Relaxed point defects in LiNi7Mo8O32 (Pm)

Each is one defect in a periodic cell, named by the atoms that it adds and removes. Nearby atoms may have rearranged, and its site needn't be the most stable one. Unless it was free, the lattice is the bulk crystal's, which may come from another functional.

One O vacancy (Li2Mo16Ni14O63), relaxed in r2SCAN:
95
Lattice="0 -8.7039 0 9.5343 0 -0.0001 3.297 -17.4077 13.967" pbc="T T T"
Mo 4.796 -6.248 0.021
Mo 9.53 -1.952 0.071
O 1.176 -3.147 0.501
O 5.925 -1.381 0.459
O 1.139 -8.812 0.584
O 6.091 -7.195 0.614
O 5.933 -4.313 0.6
Li 6.964 -8.794 1.237
Ni 2.613 -4.272 1.164
O 8.848 -10.04 1.666
O 9.107 -7.124 1.672
O 4.032 -5.627 1.672
O 4.039 -2.991 1.676
Mo 1.039 -8.702 2.521
Mo 5.765 -4.318 2.531
O 6.718 -11.639 2.914
O 1.975 -10.082 2.949
O 2.052 -7.355 2.881
O 6.749 -5.676 2.931
O 2.004 -4.363 3.048
O 6.796 -8.669 3.109
Ni 3.26 -11.423 3.532
Ni 8.002 -10.278 3.495
Ni 8.008 -7.071 3.496
Ni 3.264 -5.957 3.516
O 4.504 -13.032 3.934
O 9.292 -8.662 3.884
O 9.288 -11.676 4.008
O 9.289 -5.71 4.046
O 4.541 -10.054 4.054
O 4.558 -7.302 4.061
Mo 10.245 -13.041 4.461
Mo 5.506 -8.683 4.495
O 2.406 -14.371 5.319
O 2.398 -11.744 5.318
O 7.19 -10.02 5.332
O 7.187 -7.373 5.328
Ni 3.917 -13.054 5.903
Ni 8.678 -8.694 5.884
O 9.999 -13.047 6.349
O 9.95 -16.019 6.41
O 5.161 -11.646 6.446
O 9.947 -10.082 6.405
O 5.292 -8.69 6.381
O 5.166 -14.453 6.466
Mo 6.407 -15.519 7.014
Mo 1.666 -14.974 6.981
Mo 11.178 -11.145 6.981
Mo 6.416 -10.603 7.008
O 2.901 -15.997 7.541
O 7.685 -14.469 7.518
O 7.676 -11.676 7.509
O 7.651 -17.413 7.624
O 2.84 -13.068 7.614
O 2.889 -10.14 7.555
Li 4.137 -17.423 7.997
Ni 8.927 -13.079 8.055
O 10.423 -11.757 8.632
O 5.761 -18.763 8.68
O 5.767 -16.074 8.691
O 10.447 -14.385 8.65
Mo 7.359 -17.418 9.507
Mo 2.596 -13.068 9.506
O 3.544 -20.392 9.941
O 8.279 -18.812 9.953
O 3.596 -17.401 10.031
O 8.351 -16.083 9.983
O 3.562 -14.429 9.958
O 8.332 -13.102 10.03
Ni 9.544 -20.203 10.42
Ni 4.853 -19.022 10.447
Ni 4.856 -15.807 10.448
Ni 9.618 -14.695 10.472
O 10.826 -21.769 10.899
O 10.83 -18.832 10.906
O 6.043 -17.407 10.93
O 6.081 -20.434 11.032
O 10.935 -16.078 10.996
O 6.13 -14.47 11.025
Mo 11.847 -17.52 11.295
Mo 7.069 -21.79 11.434
O 8.796 -23.09 12.312
O 8.736 -20.468 12.268
O 3.881 -18.621 12.312
O 4.183 -15.873 12.553
Ni 10.278 -21.709 12.844
Ni 5.557 -17.382 12.892
O 11.471 -17.273 13.323
O 11.576 -23.072 13.42
O 6.828 -21.813 13.36
O 11.503 -20.274 13.408
O 6.704 -18.877 13.367
O 6.873 -24.781 13.496
Mo 12.428 -24.501 13.839
Mo 8.009 -19.865 13.927
